Relaxed structures from a DFT study of an adlayer of C2H5 on Mo(110)

They can include metastable forms and reference structures, such as a clean host or a free molecule. Learned potentials proposed many of the starting structures, and made any amorphous part.

A slab (C2H5Mo64), relaxed in rev-vdW-DF2 with the first 32 atoms held:
71
Lattice="10.9074 0 0 -3.6358 10.2836 0 0 0 25" pbc="T T F"
Mo 0 0 6
Mo 2.727 0 6
Mo 5.454 0 6
Mo 8.181 0 6
Mo -0.909 2.571 6
Mo 1.818 2.571 6
Mo 4.545 2.571 6
Mo 7.272 2.571 6
Mo -1.818 5.142 6
Mo 0.909 5.142 6
Mo 3.636 5.142 6
Mo 6.363 5.142 6
Mo -2.727 7.713 6
Mo 0 7.713 6
Mo 2.727 7.713 6
Mo 5.454 7.713 6
Mo 0.909 1.285 8.226
Mo 3.636 1.285 8.226
Mo 6.363 1.285 8.226
Mo 9.089 1.285 8.226
Mo 0 3.856 8.226
Mo 2.727 3.856 8.226
Mo 5.454 3.856 8.226
Mo 8.181 3.856 8.226
Mo -0.909 6.427 8.226
Mo 1.818 6.427 8.226
Mo 4.545 6.427 8.226
Mo 7.272 6.427 8.226
Mo -1.818 8.998 8.226
Mo 0.909 8.998 8.226
Mo 3.636 8.998 8.226
Mo 6.363 8.998 8.226
Mo 2.727 0.006 10.462
Mo 5.453 0.002 10.463
Mo 10.9 0.005 10.463
Mo -0.901 2.561 10.473
Mo 1.832 2.577 10.451
Mo 4.543 2.573 10.458
Mo 7.277 2.567 10.461
Mo 0.906 5.138 10.467
Mo 3.635 5.142 10.467
Mo 6.36 5.142 10.458
Mo 9.087 5.142 10.463
Mo 0 7.713 10.456
Mo 2.729 7.716 10.467
Mo 5.453 7.697 10.451
Mo 8.175 7.711 10.462
Mo 4.556 10.279 10.473
Mo 0.913 1.262 12.629
Mo 3.613 1.278 12.607
Mo 6.334 1.28 12.574
Mo 2.729 3.845 12.605
Mo 0.006 3.874 12.588
Mo 5.453 3.857 12.596
Mo 8.176 3.885 12.574
Mo -0.904 6.422 12.61
Mo 1.82 6.426 12.599
Mo 4.556 6.429 12.605
Mo 7.271 6.451 12.607
Mo -1.749 8.949 12.582
Mo 0.916 8.995 12.61
Mo 3.621 8.986 12.588
Mo 6.387 9.002 12.629
Mo 9.091 1.284 12.694
C 10.307 0.423 14.389
H 8.462 1.734 14.589
H 0.438 0.779 14.678
H 6.684 9.61 14.679
C 9.262 1.162 15.209
H 8.652 0.482 15.819
H 9.7 1.959 15.825

A slab (C2H5Mo64), relaxed in rev-vdW-DF2 with the first 32 atoms held:
71
Lattice="10.9074 0 0 -3.6358 10.2836 0 0 0 25" pbc="T T F"
Mo 0 0 6
Mo 2.727 0 6
Mo 5.454 0 6
Mo 8.181 0 6
Mo -0.909 2.571 6
Mo 1.818 2.571 6
Mo 4.545 2.571 6
Mo 7.272 2.571 6
Mo -1.818 5.142 6
Mo 0.909 5.142 6
Mo 3.636 5.142 6
Mo 6.363 5.142 6
Mo -2.727 7.713 6
Mo 0 7.713 6
Mo 2.727 7.713 6
Mo 5.454 7.713 6
Mo 0.909 1.285 8.226
Mo 3.636 1.285 8.226
Mo 6.363 1.285 8.226
Mo 9.089 1.285 8.226
Mo 0 3.856 8.226
Mo 2.727 3.856 8.226
Mo 5.454 3.856 8.226
Mo 8.181 3.856 8.226
Mo -0.909 6.427 8.226
Mo 1.818 6.427 8.226
Mo 4.545 6.427 8.226
Mo 7.272 6.427 8.226
Mo -1.818 8.998 8.226
Mo 0.909 8.998 8.226
Mo 3.636 8.998 8.226
Mo 6.363 8.998 8.226
Mo -0.001 -0.001 10.459
Mo 2.725 0 10.463
Mo 8.179 0 10.461
Mo 1.822 2.572 10.451
Mo 4.547 2.574 10.466
Mo 7.274 2.559 10.456
Mo 9.996 2.567 10.464
Mo -1.817 5.146 10.466
Mo 3.639 5.145 10.454
Mo 6.37 5.137 10.473
Mo 0.904 5.151 10.47
Mo -2.715 7.705 10.475
Mo 0.007 7.718 10.46
Mo 2.728 7.714 10.463
Mo 5.451 7.716 10.453
Mo 1.815 10.282 10.472
Mo 0.913 1.284 12.608
Mo 3.637 1.286 12.598
Mo 6.37 1.293 12.605
Mo 9.091 1.3 12.611
Mo 0.066 3.803 12.576
Mo 2.729 3.854 12.612
Mo 5.439 3.866 12.584
Mo 8.236 3.851 12.635
Mo 1.832 6.42 12.579
Mo 4.556 6.428 12.609
Mo 7.216 6.483 12.614
Mo -1.82 9.018 12.596
Mo 0.898 8.993 12.602
Mo 3.635 8.998 12.593
Mo 6.356 9.016 12.605
Mo -0.94 6.408 12.716
C 8.467 5.578 14.345
H 8.256 4.489 14.622
H -0.265 6.304 14.606
H 7.538 6.117 14.713
C -1.25 6.055 15.175
H -1.48 6.967 15.742
H -0.885 5.267 15.85

A slab (C2H5Mo64), relaxed in rev-vdW-DF2 with the first 32 atoms held:
71
Lattice="10.9074 0 0 -3.6358 10.2836 0 0 0 25" pbc="T T F"
Mo 0 0 6
Mo 2.727 0 6
Mo 5.454 0 6
Mo 8.181 0 6
Mo -0.909 2.571 6
Mo 1.818 2.571 6
Mo 4.545 2.571 6
Mo 7.272 2.571 6
Mo -1.818 5.142 6
Mo 0.909 5.142 6
Mo 3.636 5.142 6
Mo 6.363 5.142 6
Mo -2.727 7.713 6
Mo 0 7.713 6
Mo 2.727 7.713 6
Mo 5.454 7.713 6
Mo 0.909 1.285 8.226
Mo 3.636 1.285 8.226
Mo 6.363 1.285 8.226
Mo 9.089 1.285 8.226
Mo 0 3.856 8.226
Mo 2.727 3.856 8.226
Mo 5.454 3.856 8.226
Mo 8.181 3.856 8.226
Mo -0.909 6.427 8.226
Mo 1.818 6.427 8.226
Mo 4.545 6.427 8.226
Mo 7.272 6.427 8.226
Mo -1.818 8.998 8.226
Mo 0.909 8.998 8.226
Mo 3.636 8.998 8.226
Mo 6.363 8.998 8.226
Mo 0.002 0 10.463
Mo 2.728 -0.001 10.467
Mo 5.455 0.001 10.467
Mo 8.181 0.002 10.46
Mo -0.91 2.571 10.457
Mo 1.819 2.569 10.463
Mo 4.532 2.565 10.45
Mo 7.266 2.577 10.473
Mo 0.907 5.141 10.46
Mo 3.636 5.135 10.465
Mo 6.366 5.14 10.463
Mo 9.082 5.145 10.472
Mo -2.725 7.727 10.45
Mo 0 7.711 10.467
Mo 2.728 7.712 10.456
Mo 5.46 7.715 10.464
Mo 0.91 1.285 12.594
Mo 3.634 1.295 12.606
Mo 6.368 1.27 12.591
Mo 9.083 1.284 12.587
Mo -0.001 3.863 12.587
Mo 2.748 3.863 12.601
Mo 5.463 3.884 12.635
Mo 8.184 3.854 12.649
Mo -0.893 6.427 12.591
Mo 1.813 6.427 12.608
Mo 7.248 6.41 12.635
Mo 4.476 6.476 12.584
Mo -1.828 8.996 12.606
Mo 0.904 9.001 12.595
Mo 3.635 9.003 12.608
Mo 6.364 8.976 12.601
C 6.989 4.7 14.398
H 5.907 4.385 14.616
H 6.928 5.825 14.613
H 7.817 3.014 15.53
H 8.864 4.457 15.513
C 7.819 4.114 15.56
H 7.406 4.426 16.534

A slab (C4H10Mo64), relaxed in rev-vdW-DF2 with the first 32 atoms held:
78
Lattice="10.9074 0 0 -3.6358 10.2836 0 0 0 25" pbc="T T F"
Mo 0 0 6
Mo 2.727 0 6
Mo 5.454 0 6
Mo 8.181 0 6
Mo -0.909 2.571 6
Mo 1.818 2.571 6
Mo 4.545 2.571 6
Mo 7.272 2.571 6
Mo -1.818 5.142 6
Mo 0.909 5.142 6
Mo 3.636 5.142 6
Mo 6.363 5.142 6
Mo -2.727 7.713 6
Mo 0 7.713 6
Mo 2.727 7.713 6
Mo 5.454 7.713 6
Mo 0.909 1.285 8.226
Mo 3.636 1.285 8.226
Mo 6.363 1.285 8.226
Mo 9.089 1.285 8.226
Mo 0 3.856 8.226
Mo 2.727 3.856 8.226
Mo 5.454 3.856 8.226
Mo 8.181 3.856 8.226
Mo -0.909 6.427 8.226
Mo 1.818 6.427 8.226
Mo 4.545 6.427 8.226
Mo 7.272 6.427 8.226
Mo -1.818 8.998 8.226
Mo 0.909 8.998 8.226
Mo 3.636 8.998 8.226
Mo 6.363 8.998 8.226
Mo 1.823 2.575 10.45
Mo 3.634 5.143 10.447
Mo 0.011 0.003 10.452
Mo 2.73 0.017 10.454
Mo -0.911 2.581 10.467
Mo 4.553 2.565 10.476
Mo 7.272 2.574 10.464
Mo 0.903 5.148 10.46
Mo 6.365 5.132 10.471
Mo -1.819 5.154 10.475
Mo -2.72 7.706 10.465
Mo -0.01 7.718 10.481
Mo 2.727 7.71 10.46
Mo 5.454 7.705 10.46
Mo 1.818 10.268 10.461
Mo 4.543 10.281 10.457
Mo 9.145 1.243 12.585
Mo 0.912 1.258 12.618
Mo 3.609 1.293 12.59
Mo 6.414 1.276 12.636
Mo 0.017 3.822 12.562
Mo 2.738 3.859 12.604
Mo 5.396 3.916 12.616
Mo 1.852 6.433 12.567
Mo 4.565 6.453 12.616
Mo 7.262 6.483 12.632
Mo -1.838 9 12.631
Mo 0.935 9.02 12.593
Mo 3.634 9.018 12.621
Mo 6.306 9.04 12.588
Mo 8.152 3.808 12.693
Mo -0.915 6.427 12.693
C 6.633 3 14.338
C -2.099 7.311 14.401
H 6.424 1.913 14.624
H 8.792 3.743 14.616
H -0.252 6.001 14.596
H 5.696 3.534 14.698
H 7.781 6.946 14.706
H -2.126 8.412 14.674
C 7.81 3.492 15.178
C -1.018 6.613 15.215
H 7.551 4.403 15.738
H -0.382 7.326 15.755
H 8.171 2.714 15.868
H -1.422 5.861 15.907

A slab (C4H10Mo64), relaxed in rev-vdW-DF2 with the first 32 atoms held:
78
Lattice="10.9074 0 0 -3.6358 10.2836 0 0 0 25" pbc="T T F"
Mo 0 0 6
Mo 2.727 0 6
Mo 5.454 0 6
Mo 8.181 0 6
Mo -0.909 2.571 6
Mo 1.818 2.571 6
Mo 4.545 2.571 6
Mo 7.272 2.571 6
Mo -1.818 5.142 6
Mo 0.909 5.142 6
Mo 3.636 5.142 6
Mo 6.363 5.142 6
Mo -2.727 7.713 6
Mo 0 7.713 6
Mo 2.727 7.713 6
Mo 5.454 7.713 6
Mo 0.909 1.285 8.226
Mo 3.636 1.285 8.226
Mo 6.363 1.285 8.226
Mo 9.089 1.285 8.226
Mo 0 3.856 8.226
Mo 2.727 3.856 8.226
Mo 5.454 3.856 8.226
Mo 8.181 3.856 8.226
Mo -0.909 6.427 8.226
Mo 1.818 6.427 8.226
Mo 4.545 6.427 8.226
Mo 7.272 6.427 8.226
Mo -1.818 8.998 8.226
Mo 0.909 8.998 8.226
Mo 3.636 8.998 8.226
Mo 6.363 8.998 8.226
Mo 10.896 0.007 10.477
Mo -0.906 2.589 10.457
Mo 1.816 2.553 10.457
Mo 4.538 2.569 10.456
Mo 7.278 2.573 10.456
Mo -1.814 5.144 10.457
Mo 0.921 5.135 10.477
Mo 3.631 5.149 10.466
Mo 6.364 5.15 10.46
Mo 0.008 7.706 10.457
Mo 2.722 7.699 10.464
Mo 5.459 7.726 10.464
Mo 8.173 7.719 10.457
Mo -0.912 10.282 10.457
Mo 1.816 10.276 10.46
Mo 4.55 10.277 10.466
Mo 0.936 1.297 12.595
Mo 3.631 1.312 12.618
Mo 6.301 1.325 12.59
Mo 9.07 1.284 12.633
Mo -0.027 3.845 12.595
Mo 5.516 3.817 12.59
Mo 8.186 3.829 12.618
Mo 2.747 3.858 12.633
Mo -0.935 6.421 12.571
Mo 4.543 6.378 12.616
Mo 7.259 6.391 12.583
Mo -1.791 9.005 12.571
Mo 0.922 9.035 12.583
Mo 3.638 9.048 12.616
Mo 1.823 6.434 12.698
Mo 6.357 8.991 12.698
C 3.029 5.568 14.395
C 5.152 9.858 14.395
H 1.186 6.879 14.602
H 6.993 8.544 14.602
H 8.775 0.671 14.683
H 3.041 4.471 14.683
H 4.071 5.92 14.677
H 4.11 9.505 14.677
C 1.985 6.307 15.219
C 6.197 9.12 15.219
H 1.376 5.625 15.828
H 2.423 7.102 15.838
H 5.759 8.327 15.841
H 6.808 9.802 15.825

A slab (C4H10Mo64), relaxed in rev-vdW-DF2 with the first 32 atoms held:
78
Lattice="10.9074 0 0 -3.6358 10.2836 0 0 0 25" pbc="T T F"
Mo 0 0 6
Mo 2.727 0 6
Mo 5.454 0 6
Mo 8.181 0 6
Mo -0.909 2.571 6
Mo 1.818 2.571 6
Mo 4.545 2.571 6
Mo 7.272 2.571 6
Mo -1.818 5.142 6
Mo 0.909 5.142 6
Mo 3.636 5.142 6
Mo 6.363 5.142 6
Mo -2.727 7.713 6
Mo 0 7.713 6
Mo 2.727 7.713 6
Mo 5.454 7.713 6
Mo 0.909 1.285 8.226
Mo 3.636 1.285 8.226
Mo 6.363 1.285 8.226
Mo 9.089 1.285 8.226
Mo 0 3.856 8.226
Mo 2.727 3.856 8.226
Mo 5.454 3.856 8.226
Mo 8.181 3.856 8.226
Mo -0.909 6.427 8.226
Mo 1.818 6.427 8.226
Mo 4.545 6.427 8.226
Mo 7.272 6.427 8.226
Mo -1.818 8.998 8.226
Mo 0.909 8.998 8.226
Mo 3.636 8.998 8.226
Mo 6.363 8.998 8.226
Mo 4.557 2.562 10.443
Mo -2.714 7.703 10.442
Mo 2.718 0.006 10.466
Mo 5.448 0.009 10.458
Mo 8.177 0.003 10.461
Mo -0.906 2.569 10.455
Mo 1.827 2.566 10.48
Mo 7.261 2.573 10.458
Mo 0.905 5.144 10.461
Mo 3.643 5.134 10.48
Mo 6.354 5.148 10.467
Mo 9.084 5.151 10.458
Mo -0.011 7.715 10.458
Mo 2.73 7.71 10.456
Mo 5.463 7.708 10.481
Mo -3.628 10.276 10.48
Mo 3.643 1.262 12.634
Mo 6.341 1.301 12.616
Mo 9.062 1.277 12.58
Mo 8.241 3.814 12.579
Mo -0.001 3.884 12.581
Mo 2.716 3.863 12.583
Mo 5.477 3.857 12.635
Mo -0.932 6.443 12.616
Mo 1.791 6.419 12.58
Mo 7.279 6.404 12.635
Mo -1.794 8.998 12.635
Mo 0.969 8.956 12.579
Mo 3.635 9.026 12.581
Mo 6.353 9.004 12.583
Mo 0.914 1.28 12.697
Mo 4.55 6.422 12.698
C 2.112 0.432 14.408
C 5.749 5.573 14.409
H 0.261 1.738 14.592
H 3.9 6.88 14.596
H 3.147 0.791 14.697
H 5.757 4.477 14.697
H 6.784 5.931 14.697
H -1.515 9.62 14.697
C 1.06 1.176 15.219
C 4.697 6.317 15.222
H 0.449 0.499 15.832
H 1.493 1.979 15.831
H 4.086 5.64 15.835
H 5.132 7.119 15.834

A slab (C4H10Mo64), relaxed in rev-vdW-DF2 with the first 32 atoms held:
78
Lattice="10.9074 0 0 -3.6358 10.2836 0 0 0 25" pbc="T T F"
Mo 0 0 6
Mo 2.727 0 6
Mo 5.454 0 6
Mo 8.181 0 6
Mo -0.909 2.571 6
Mo 1.818 2.571 6
Mo 4.545 2.571 6
Mo 7.272 2.571 6
Mo -1.818 5.142 6
Mo 0.909 5.142 6
Mo 3.636 5.142 6
Mo 6.363 5.142 6
Mo -2.727 7.713 6
Mo 0 7.713 6
Mo 2.727 7.713 6
Mo 5.454 7.713 6
Mo 0.909 1.285 8.226
Mo 3.636 1.285 8.226
Mo 6.363 1.285 8.226
Mo 9.089 1.285 8.226
Mo 0 3.856 8.226
Mo 2.727 3.856 8.226
Mo 5.454 3.856 8.226
Mo 8.181 3.856 8.226
Mo -0.909 6.427 8.226
Mo 1.818 6.427 8.226
Mo 4.545 6.427 8.226
Mo 7.272 6.427 8.226
Mo -1.818 8.998 8.226
Mo 0.909 8.998 8.226
Mo 3.636 8.998 8.226
Mo 6.363 8.998 8.226
Mo 4.543 2.558 10.448
Mo 2.726 0.006 10.467
Mo 5.449 0.003 10.458
Mo 10.901 0.003 10.465
Mo -0.902 2.559 10.467
Mo 1.835 2.579 10.458
Mo 7.27 2.564 10.459
Mo 0.905 5.14 10.466
Mo 3.644 5.136 10.478
Mo 6.353 5.149 10.461
Mo 9.085 5.147 10.462
Mo -2.72 7.717 10.451
Mo -0.004 7.715 10.452
Mo 2.734 7.714 10.465
Mo 5.461 7.689 10.461
Mo 4.553 10.278 10.475
Mo 0.918 1.262 12.632
Mo 3.623 1.28 12.617
Mo 6.335 1.304 12.58
Mo 2.713 3.83 12.595
Mo 8.241 3.838 12.557
Mo 0.008 3.867 12.596
Mo 5.483 3.863 12.627
Mo -0.928 6.415 12.62
Mo 1.783 6.419 12.575
Mo 7.276 6.425 12.637
Mo -1.751 8.939 12.587
Mo 0.915 8.996 12.606
Mo 3.62 9.01 12.568
Mo 6.391 9.021 12.618
Mo 9.098 1.278 12.7
Mo 4.549 6.428 12.694
C 10.313 0.422 14.398
C 5.758 5.566 14.396
H 8.46 1.707 14.621
H 3.898 6.855 14.595
H 0.446 0.772 14.685
H 5.775 4.465 14.673
H 6.789 5.925 14.695
H 6.69 9.604 14.673
C 9.273 1.154 15.232
C 4.699 6.288 15.215
H 9.716 1.958 15.837
H 4.091 5.596 15.814
H 5.125 7.082 15.844
H 8.681 0.47 15.857

A slab (C6H15Mo64), relaxed in rev-vdW-DF2 with the first 32 atoms held:
85
Lattice="10.9074 0 0 -3.6358 10.2836 0 0 0 25" pbc="T T F"
Mo 0 0 6
Mo 2.727 0 6
Mo 5.454 0 6
Mo 8.181 0 6
Mo -0.909 2.571 6
Mo 1.818 2.571 6
Mo 4.545 2.571 6
Mo 7.272 2.571 6
Mo -1.818 5.142 6
Mo 0.909 5.142 6
Mo 3.636 5.142 6
Mo 6.363 5.142 6
Mo -2.727 7.713 6
Mo 0 7.713 6
Mo 2.727 7.713 6
Mo 5.454 7.713 6
Mo 0.909 1.285 8.226
Mo 3.636 1.285 8.226
Mo 6.363 1.285 8.226
Mo 9.089 1.285 8.226
Mo 0 3.856 8.226
Mo 2.727 3.856 8.226
Mo 5.454 3.856 8.226
Mo 8.181 3.856 8.226
Mo -0.909 6.427 8.226
Mo 1.818 6.427 8.226
Mo 4.545 6.427 8.226
Mo 7.272 6.427 8.226
Mo -1.818 8.998 8.226
Mo 0.909 8.998 8.226
Mo 3.636 8.998 8.226
Mo 6.363 8.998 8.226
Mo 3.637 5.156 10.438
Mo 7.268 10.279 10.439
Mo 2.719 0.022 10.465
Mo -0.911 2.575 10.464
Mo 1.832 2.566 10.456
Mo 4.545 2.569 10.49
Mo 7.273 2.575 10.465
Mo 0.912 5.148 10.459
Mo 6.362 5.134 10.476
Mo -1.818 5.156 10.468
Mo -2.721 7.709 10.469
Mo -0.01 7.718 10.481
Mo 2.73 7.709 10.455
Mo 5.454 7.703 10.463
Mo 1.81 10.273 10.461
Mo 4.543 10.281 10.454
Mo -0.049 3.866 12.545
Mo 0.901 1.286 12.645
Mo 6.433 1.284 12.619
Mo 9.17 1.253 12.593
Mo 2.707 3.849 12.637
Mo 5.411 3.925 12.609
Mo 1.851 6.407 12.573
Mo 4.553 6.449 12.626
Mo 7.253 6.482 12.634
Mo -1.849 8.977 12.62
Mo 0.934 8.992 12.571
Mo 3.636 9.014 12.614
Mo 6.306 9.05 12.594
Mo 3.624 1.282 12.682
Mo 8.148 3.823 12.688
Mo -0.923 6.434 12.696
C 6.653 3.001 14.336
C 2.398 2.126 14.392
C -2.107 7.308 14.408
H 4.256 0.837 14.599
H 6.479 1.906 14.612
H 8.783 3.795 14.636
H -0.25 6.029 14.626
H 1.363 1.77 14.689
H 2.385 3.225 14.678
H 5.703 3.518 14.69
H 7.771 6.945 14.71
H -2.14 8.415 14.666
C 3.45 1.394 15.214
C 7.812 3.514 15.193
C -1.03 6.622 15.238
H 3.015 0.588 15.822
H 4.039 2.077 15.843
H 7.525 4.415 15.754
H -0.412 7.344 15.79
H 8.182 2.74 15.882
H -1.437 5.867 15.925

A slab (C6H15Mo64), relaxed in rev-vdW-DF2 with the first 32 atoms held:
85
Lattice="10.9074 0 0 -3.6358 10.2836 0 0 0 25" pbc="T T F"
Mo 0 0 6
Mo 2.727 0 6
Mo 5.454 0 6
Mo 8.181 0 6
Mo -0.909 2.571 6
Mo 1.818 2.571 6
Mo 4.545 2.571 6
Mo 7.272 2.571 6
Mo -1.818 5.142 6
Mo 0.909 5.142 6
Mo 3.636 5.142 6
Mo 6.363 5.142 6
Mo -2.727 7.713 6
Mo 0 7.713 6
Mo 2.727 7.713 6
Mo 5.454 7.713 6
Mo 0.909 1.285 8.226
Mo 3.636 1.285 8.226
Mo 6.363 1.285 8.226
Mo 9.089 1.285 8.226
Mo 0 3.856 8.226
Mo 2.727 3.856 8.226
Mo 5.454 3.856 8.226
Mo 8.181 3.856 8.226
Mo -0.909 6.427 8.226
Mo 1.818 6.427 8.226
Mo 4.545 6.427 8.226
Mo 7.272 6.427 8.226
Mo -1.818 8.998 8.226
Mo 0.909 8.998 8.226
Mo 3.636 8.998 8.226
Mo 6.363 8.998 8.226
Mo 1.823 2.555 10.449
Mo 7.285 2.561 10.439
Mo 0.016 7.701 10.446
Mo 5.471 7.713 10.449
Mo 5.444 0.006 10.464
Mo 8.172 0.007 10.462
Mo 10.902 0.004 10.467
Mo 4.546 2.564 10.48
Mo 9.989 2.576 10.462
Mo 3.628 5.147 10.458
Mo 6.369 5.143 10.48
Mo 9.081 5.149 10.464
Mo 0.913 5.15 10.471
Mo -2.721 7.71 10.477
Mo 2.72 7.706 10.471
Mo -0.904 10.279 10.477
Mo 0.893 1.277 12.584
Mo 6.372 1.258 12.638
Mo 9.067 1.301 12.621
Mo 0.042 3.803 12.567
Mo 5.498 3.825 12.564
Mo 2.749 3.895 12.612
Mo 8.209 3.857 12.638
Mo -0.933 6.398 12.614
Mo 4.516 6.393 12.612
Mo -1.827 9.005 12.583
Mo 0.928 9.03 12.614
Mo 3.7 8.976 12.567
Mo 6.365 9.016 12.584
Mo 3.638 1.295 12.702
Mo 1.803 6.438 12.701
Mo 7.263 6.422 12.702
C 4.844 0.441 14.412
C 3.015 5.58 14.412
C 8.47 5.57 14.412
H 2.989 1.728 14.625
H 1.176 6.881 14.637
H 6.639 6.89 14.624
H 5.88 0.791 14.705
H 3.026 4.481 14.686
H 8.485 4.476 14.705
H -1.397 5.932 14.681
H 4.054 5.936 14.687
H 1.213 9.623 14.681
C 3.796 1.173 15.24
C 1.975 6.315 15.248
C 7.431 6.314 15.239
H 3.198 0.487 15.858
H 4.234 1.972 15.855
H 1.377 5.629 15.865
H 6.822 5.634 15.854
H 2.422 7.107 15.867
H 7.878 7.106 15.858

A slab (C6H15Mo64), relaxed in rev-vdW-DF2 with the first 32 atoms held:
85
Lattice="10.9074 0 0 -3.6358 10.2836 0 0 0 25" pbc="T T F"
Mo 0 0 6
Mo 2.727 0 6
Mo 5.454 0 6
Mo 8.181 0 6
Mo -0.909 2.571 6
Mo 1.818 2.571 6
Mo 4.545 2.571 6
Mo 7.272 2.571 6
Mo -1.818 5.142 6
Mo 0.909 5.142 6
Mo 3.636 5.142 6
Mo 6.363 5.142 6
Mo -2.727 7.713 6
Mo 0 7.713 6
Mo 2.727 7.713 6
Mo 5.454 7.713 6
Mo 0.909 1.285 8.226
Mo 3.636 1.285 8.226
Mo 6.363 1.285 8.226
Mo 9.089 1.285 8.226
Mo 0 3.856 8.226
Mo 2.727 3.856 8.226
Mo 5.454 3.856 8.226
Mo 8.181 3.856 8.226
Mo -0.909 6.427 8.226
Mo 1.818 6.427 8.226
Mo 4.545 6.427 8.226
Mo 7.272 6.427 8.226
Mo -1.818 8.998 8.226
Mo 0.909 8.998 8.226
Mo 3.636 8.998 8.226
Mo 6.363 8.998 8.226
Mo -0.909 2.585 10.448
Mo 7.276 2.557 10.439
Mo 10.897 0.003 10.479
Mo 1.818 2.55 10.45
Mo 4.538 2.574 10.457
Mo 0.919 5.143 10.479
Mo 3.631 5.149 10.461
Mo 6.371 5.151 10.472
Mo 9.084 5.151 10.457
Mo 0.02 7.712 10.453
Mo 2.718 7.699 10.463
Mo 5.469 7.722 10.477
Mo 8.174 7.709 10.479
Mo -0.914 10.28 10.46
Mo 1.814 10.276 10.467
Mo 4.55 10.273 10.463
Mo 0.942 1.295 12.6
Mo 3.628 1.307 12.621
Mo 6.301 1.333 12.586
Mo 9.064 1.306 12.623
Mo 0.046 3.794 12.571
Mo 5.491 3.808 12.574
Mo 8.21 3.838 12.624
Mo 2.755 3.866 12.638
Mo -0.942 6.388 12.601
Mo 4.52 6.375 12.602
Mo -1.791 9.017 12.568
Mo 0.923 9.025 12.59
Mo 3.642 9.051 12.61
Mo 1.811 6.433 12.702
Mo 7.256 6.392 12.694
Mo 6.367 9.023 12.696
C 8.499 5.482 14.384
C 3.018 5.568 14.407
C 5.135 9.937 14.376
H 8.696 0.762 14.629
H 8.577 4.377 14.642
H 1.191 6.892 14.626
H 3.034 4.473 14.699
H -1.381 5.875 14.663
H 4.059 5.927 14.674
H 6.583 6.61 14.691
H 7.064 8.816 14.666
H 4.108 9.55 14.668
C 1.98 6.309 15.238
C 7.444 6.127 15.271
C 6.201 9.297 15.252
H 1.37 5.627 15.848
H 6.925 5.382 15.894
H 7.855 6.932 15.896
H 2.427 7.096 15.863
H 5.802 8.491 15.883
H 6.726 10.044 15.865

A slab (C6H15Mo64), relaxed in rev-vdW-DF2 with the first 32 atoms held:
85
Lattice="10.9074 0 0 -3.6358 10.2836 0 0 0 25" pbc="T T F"
Mo 0 0 6
Mo 2.727 0 6
Mo 5.454 0 6
Mo 8.181 0 6
Mo -0.909 2.571 6
Mo 1.818 2.571 6
Mo 4.545 2.571 6
Mo 7.272 2.571 6
Mo -1.818 5.142 6
Mo 0.909 5.142 6
Mo 3.636 5.142 6
Mo 6.363 5.142 6
Mo -2.727 7.713 6
Mo 0 7.713 6
Mo 2.727 7.713 6
Mo 5.454 7.713 6
Mo 0.909 1.285 8.226
Mo 3.636 1.285 8.226
Mo 6.363 1.285 8.226
Mo 9.089 1.285 8.226
Mo 0 3.856 8.226
Mo 2.727 3.856 8.226
Mo 5.454 3.856 8.226
Mo 8.181 3.856 8.226
Mo -0.909 6.427 8.226
Mo 1.818 6.427 8.226
Mo 4.545 6.427 8.226
Mo 7.272 6.427 8.226
Mo -1.818 8.998 8.226
Mo 0.909 8.998 8.226
Mo 3.636 8.998 8.226
Mo 6.363 8.998 8.226
Mo 6.351 5.136 10.444
Mo 0 0.007 10.475
Mo 2.722 0.01 10.451
Mo 8.153 0 10.457
Mo -0.905 2.567 10.462
Mo 1.807 2.571 10.464
Mo 4.551 2.569 10.467
Mo 7.274 2.583 10.457
Mo 3.638 5.135 10.462
Mo -1.818 5.151 10.479
Mo 0.907 5.163 10.459
Mo -2.716 7.707 10.458
Mo -0.022 7.711 10.46
Mo 2.717 7.716 10.48
Mo 5.452 7.712 10.462
Mo 1.826 10.277 10.463
Mo 6.321 9.027 12.549
Mo 3.59 1.333 12.562
Mo 6.354 1.293 12.641
Mo 9.099 1.32 12.62
Mo -0.02 3.82 12.61
Mo 5.447 3.846 12.626
Mo 2.732 3.868 12.594
Mo 8.101 3.877 12.577
Mo 1.826 6.416 12.574
Mo 4.57 6.402 12.582
Mo 7.269 6.465 12.633
Mo -1.818 8.973 12.612
Mo 0.919 9.04 12.618
Mo 0.899 1.279 12.706
Mo -0.907 6.422 12.699
Mo 3.626 9.009 12.694
C -0.313 2.144 14.408
C -2.123 7.285 14.404
C 2.419 9.863 14.401
H 1.518 0.837 14.647
H -0.278 5.987 14.626
H 4.234 8.524 14.617
H 6.045 0.674 14.696
H 9.55 1.798 14.685
H -0.322 3.246 14.676
H 7.742 6.94 14.69
H -2.125 8.385 14.677
H 1.371 9.514 14.669
C -1.085 6.545 15.237
C 3.447 9.108 15.231
C 0.721 1.412 15.253
H -1.533 5.748 15.848
H 2.99 8.321 15.847
H 4.061 9.78 15.848
H 0.269 0.628 15.879
H 1.325 2.1 15.863
H -0.489 7.227 15.862
